Relaxed surfaces of Al2AsSb (P-4m2)

Miller indices refer to the conventional cell with roughly a = 4.2 Å, c = 5.9 Å. A slab's termination, or an adsorbate's site, needn't be the most stable one. Unless it was free, the lattice is the bulk crystal's, which may come from another functional.

A (112) slab (14 Al, 7 As and 7 Sb atoms), relaxed in r2SCAN+rVV10:
28
Lattice="5.9077 0 0 0 8.3631 0 0 0 26.9852" pbc="T T F"
Sb 3.085 2.161 6.852
As 3.012 6.184 7.136
Al 1.961 8.294 7.694
Al 1.731 4.223 7.767
Al 4.358 6.176 9.197
Sb 5.803 0.024 9.289
Al 4.276 2.187 9.252
As 5.799 4.158 9.368
As 2.876 2.086 11.353
Al 1.415 4.108 11.356
Sb 2.894 6.295 11.408
Al 1.375 0.09 11.485
Al 4.337 2.02 13.38
As 5.817 0.017 13.493
Sb 5.81 4.198 13.493
Al 4.337 6.377 13.605
Al 1.375 8.307 15.501
Sb 2.894 2.102 15.578
Al 1.415 4.288 15.63
As 2.876 6.31 15.632
As 5.799 4.238 17.617
Sb 5.803 0.009 17.696
Al 4.276 6.209 17.733
Al 4.358 2.22 17.788
Al 1.731 4.174 19.218
Al 1.961 0.102 19.292
As 3.012 2.212 19.849
Sb 3.085 6.236 20.133

A (100) slab (8 Al, 4 As and 4 Sb atoms), relaxed in r2SCAN+rVV10 with the first 8 atoms held:
16
Lattice="4.1773 0 0 0 5.9195 0 0 0 28.9007" pbc="T T F"
As 0 0 11.317
Al 2.089 1.366 11.317
Sb 2.089 2.96 13.406
Al 0 4.553 13.406
As 0 0 15.495
Al 2.089 1.366 15.495
Sb 2.089 2.96 17.583
Al 0 4.553 17.583
As 0 5.721 7.028
Al 2.089 0.956 7.563
Sb 2.089 2.983 9.202
Al 0 4.58 9.209
As 0 0.054 19.616
Al 2.089 1.439 19.791
Al 0 4.084 21.157
Sb 2.089 2.819 22.084

A (311) slab (16 Al, 8 As and 8 Sb atoms), relaxed in r2SCAN+rVV10 with the first 12 atoms held:
32
Lattice="7.245 0 0 -0.0193 11.0585 0 0 0 24.2472" pbc="T T F"
Al 4.729 7.167 10.314
As 2.409 6.316 10.661
Al 3.701 10.995 11.008
Sb 1.195 10.265 11.305
Al 2.321 4.007 11.603
As 0 3.156 11.95
Al 1.292 7.835 12.297
Sb 6.031 7.105 12.595
Al 7.157 0.847 12.892
As 4.817 11.054 13.239
Al 6.129 4.674 13.586
Sb 3.623 3.945 13.884
Sb 0.998 8.596 7.011
As 7.005 1.564 7.963
Al 2.914 9.982 8.045
Al 2.081 1.314 8.361
Sb 5.824 5.518 8.492
Al 0.836 6.73 8.806
Al 7.114 10.308 8.841
As 4.831 9.459 9.458
Al 6.244 3.173 9.655
Sb 3.708 2.443 10.045
Al 4.778 8.819 14.32
As 2.341 7.851 14.599
Al 3.926 1.486 14.899
Al 1.889 5.471 15.1
Sb 1.423 0.776 15.157
Al 0.689 9.386 15.611
As 6.975 4.804 15.936
Al 6.918 2.374 16.178
Sb 5.605 9.461 16.835
As 5.069 1.071 17.037

A (113) slab (28 Al, 14 As and 14 Sb atoms), relaxed in r2SCAN+rVV10:
56
Lattice="5.9077 0 0 0 21.3135 0 0 0 25.7653" pbc="T T F"
Sb 5.231 19.972 7.352
As 3.282 13.738 7.727
As 5.814 3.102 7.835
Al 4.518 1.082 8.267
Sb 5.81 7.603 8.425
Al 2.348 11.568 8.555
Al 2.285 15.738 8.601
Al 4.777 5.173 8.727
Sb 3.169 18.345 8.717
Al 4.118 9.614 9.231
Al 1.197 20.088 9.336
As 0.076 11.375 9.541
Al 4.69 13.469 9.74
As 2.645 0.77 9.765
Al 1.264 2.833 9.882
Sb 0.164 15.735 10.227
Sb 2.709 5.003 10.336
Al 1.144 7.152 10.779
Al 4.495 17.785 10.968
As 2.784 8.974 11.276
As 5.905 19.72 11.454
Al 1.396 10.984 11.607
Al 4.306 0.353 11.653
Sb 3.026 13.125 11.863
Sb 5.734 2.52 12.063
Al 1.558 15.235 12.434
Al 4.205 4.659 12.536
As 5.745 6.576 12.883
As 3.003 17.233 12.883
Al 4.205 8.493 13.23
Al 1.558 19.231 13.332
Sb 5.734 10.632 13.702
Sb 3.026 0.028 13.902
Al 4.306 12.8 14.112
Al 1.396 2.168 14.159
As 5.905 14.746 14.311
As 2.784 4.178 14.49
Al 4.495 16.681 14.797
Al 1.144 6 14.986
Sb 2.709 8.15 15.429
Sb 0.164 18.73 15.539
Al 1.264 10.319 15.883
As 2.645 12.382 16
Al 4.69 20.997 16.025
As 0.076 1.777 16.224
Al 1.197 14.378 16.43
Al 4.118 3.539 16.534
Al 4.777 7.98 17.038
Sb 3.169 16.121 17.048
Al 2.348 1.584 17.211
Al 2.285 18.728 17.164
Sb 5.81 5.55 17.341
Al 4.518 12.071 17.498
As 5.814 10.051 17.931
As 3.282 20.728 18.038
Sb 5.231 14.494 18.413

A (211) slab (14 Al, 7 As and 7 Sb atoms), relaxed in r2SCAN+rVV10 with the first 12 atoms held:
28
Lattice="7.245 0 0 -2.4279 8.0029 0 0 0 25.4489" pbc="T T F"
Al 7.157 0.053 10.703
Al -1.116 3.943 10.772
Sb 3.623 3.271 11.183
As 2.409 7.272 11.183
Al 2.321 5.145 12.485
Al 3.72 1.031 12.553
Sb 1.214 0.36 12.964
As 0 4.361 12.964
Al -0.088 2.233 14.266
Al -1.116 6.123 14.335
As 4.836 1.45 14.746
Sb 3.623 5.451 14.746
Sb 3.378 1.137 7.214
As 2.153 5.092 7.56
Al 4.05 6.47 7.846
Al 5.845 1.005 7.902
Al 2.388 2.997 8.811
Al 1.319 7.019 8.86
Sb -1.128 6.172 9.413
As 0.048 2.209 9.49
Al 2.536 7.356 16.144
Al 3.76 3.259 16.157
As 0.159 6.611 16.453
Sb 1.178 2.526 16.678
Al 0.847 0.006 17.393
Al -0.465 4.469 17.385
As 4.625 4.176 18.35
Sb 3.724 6.748 18.573

A (110) slab (10 Al, 5 As and 5 Sb atoms), relaxed in r2SCAN+rVV10:
20
Lattice="5.9077 0 0 0 5.9195 0 0 0 29.0492" pbc="T T F"
Sb 0.239 2.727 8.334
As 2.807 0.144 8.684
Al 4.185 4.208 8.875
Al 4.547 1.341 10.046
Al 1.369 4.555 10.066
Sb 2.99 2.98 11.516
As -0.001 5.916 11.635
Al 1.528 1.347 13.029
Al 4.442 4.549 13.07
As 2.98 0 14.525
Sb 0.06 2.96 14.525
Al 4.442 1.37 15.979
Al 1.528 4.573 16.02
As -0.001 0.004 17.414
Sb 2.99 2.939 17.533
Al 1.369 1.365 18.984
Al 4.547 4.578 19.003
Al 4.185 1.712 20.174
As 2.807 5.776 20.365
Sb 0.239 3.192 20.716

A (210) slab (28 Al, 14 As and 14 Sb atoms), relaxed in r2SCAN+rVV10:
56
Lattice="9.3408 0 0 0 11.839 0 0 0 27.3572" pbc="T T F"
Sb 1.689 8.258 7.113
As 3.359 6.283 7.944
As 3.608 0.129 8.003
Al 5.791 11.052 8.033
Sb 6.435 3.237 8.581
Al 8.982 7.681 8.6
Al 7.618 0.941 8.676
Sb 6.556 8.673 8.846
Al 2.038 10.316 8.925
Al 1.979 4.988 9.391
Al 4.779 1.426 9.773
Al 4.573 7.216 9.931
As 0.062 11.665 9.934
As 9.233 5.884 10.196
Sb 2.808 2.924 10.777
Al 7.282 4.409 10.783
Al 7.459 10.339 10.843
Sb 2.868 8.91 10.986
Al 0.917 1.319 11.733
As 5.654 0.009 11.755
As 5.536 5.87 11.795
Al 0.993 7.315 11.946
Sb 8.39 2.941 12.672
Al 3.688 4.519 12.732
Sb 8.368 8.822 12.806
Al 3.814 10.511 12.801
As 1.862 11.823 13.608
Al 6.607 1.286 13.666
As 1.875 5.904 13.749
Al 6.471 7.205 13.692
Sb 4.71 2.902 14.551
Al 9.263 4.592 14.556
Al 0.048 10.438 14.625
Sb 4.688 8.861 14.685
Al 2.743 1.396 15.411
As 7.423 5.929 15.602
Al 2.819 7.239 15.625
As 7.541 11.789 15.562
Sb 0.869 2.99 16.371
Al 5.618 4.42 16.514
Sb 0.929 8.843 16.58
Al 5.796 10.328 16.575
As 3.844 11.803 17.162
Al 8.504 1.296 17.426
As 3.674 5.746 17.423
Al 8.298 7.345 17.584
Al 1.758 10.908 17.966
Al 1.699 4.397 18.432
Sb 6.521 2.753 18.511
Al 5.459 6.861 18.682
Al 4.095 1.761 18.757
Sb 6.642 9.157 18.777
Al 7.287 5.133 19.324
As 0.378 0.363 19.413
As 0.128 6.048 19.354
Sb 2.048 2.338 20.244

A (310) slab (16 Al, 8 As and 8 Sb atoms), relaxed in r2SCAN+rVV10 with the first 14 atoms held:
32
Lattice="5.9195 0 0 0 13.2099 0 0 0 26.1689" pbc="T T F"
Al 4.553 5.944 11.103
Al 1.366 12.549 11.103
Sb 2.96 3.963 11.763
As 0 10.568 11.763
Al 4.553 1.981 12.424
Al 1.366 8.586 12.424
Sb 2.96 0 13.084
As 0 6.605 13.084
Al 1.366 4.623 13.745
Al 4.553 11.228 13.745
As 0 2.642 14.405
Sb 2.96 9.247 14.405
Al 1.366 0.66 15.066
Al 4.553 7.265 15.066
As 5.689 9.025 7.86
Al 1.683 10.12 8.697
Sb 3.073 12.233 8.942
Al 0.782 7.167 9.02
As 5.625 5.049 9.064
Al 4.502 10.13 9.774
Al 0.933 3.299 10.247
As 5.739 1.186 10.404
Sb 2.93 7.959 10.364
As 5.874 11.904 15.691
Al 4.041 3.181 15.85
Sb 2.786 5.443 15.917
Al 1.266 9.928 16.43
As 0.1 7.821 16.994
Al 3.931 12.429 17.108
Sb 2.676 1.469 17.301
Al 4.166 9.177 17.348
Sb 2.63 10.69 18.661

A (320) slab (18 Al, 9 As and 9 Sb atoms), relaxed in r2SCAN+rVV10 with the first 16 atoms held:
36
Lattice="5.9195 0 0 0 15.0616 0 0 0 26.4452" pbc="T T F"
Al 4.553 3.476 11.195
Sb 2.96 11.007 11.195
Al 1.366 6.372 11.774
As 0 13.903 11.774
Sb 2.96 1.738 12.354
Al 4.553 9.269 12.354
As 0 4.634 12.933
Al 1.366 12.165 12.933
Al 4.553 0 13.512
Sb 2.96 7.531 13.512
Al 1.366 2.896 14.092
As 0 10.427 14.092
Al 4.553 5.793 14.671
Sb 2.96 13.324 14.671
As 0 1.159 15.25
Al 1.366 8.689 15.25
As 5.696 11.39 8.413
Sb 3.096 14.705 8.584
Al 1.68 12.643 8.966
As 5.733 2.116 9.445
Al 1.534 3.618 9.858
Sb 3.195 5.499 9.877
Al 0.826 9.91 10.003
Al 4.51 12.92 10.001
Al 1.39 0.527 10.551
As 5.703 7.906 10.633
Al 4.517 11.447 15.852
Sb 2.774 4.262 15.995
As 0.161 6.806 16.354
Al 3.973 2.047 16.476
Al 4.276 8.253 16.47
Al 1.263 14.469 16.459
Sb 2.671 10.011 17.27
As 0.063 12.578 17.531
Al 4.139 13.991 17.47
Sb 2.634 0.732 18.395
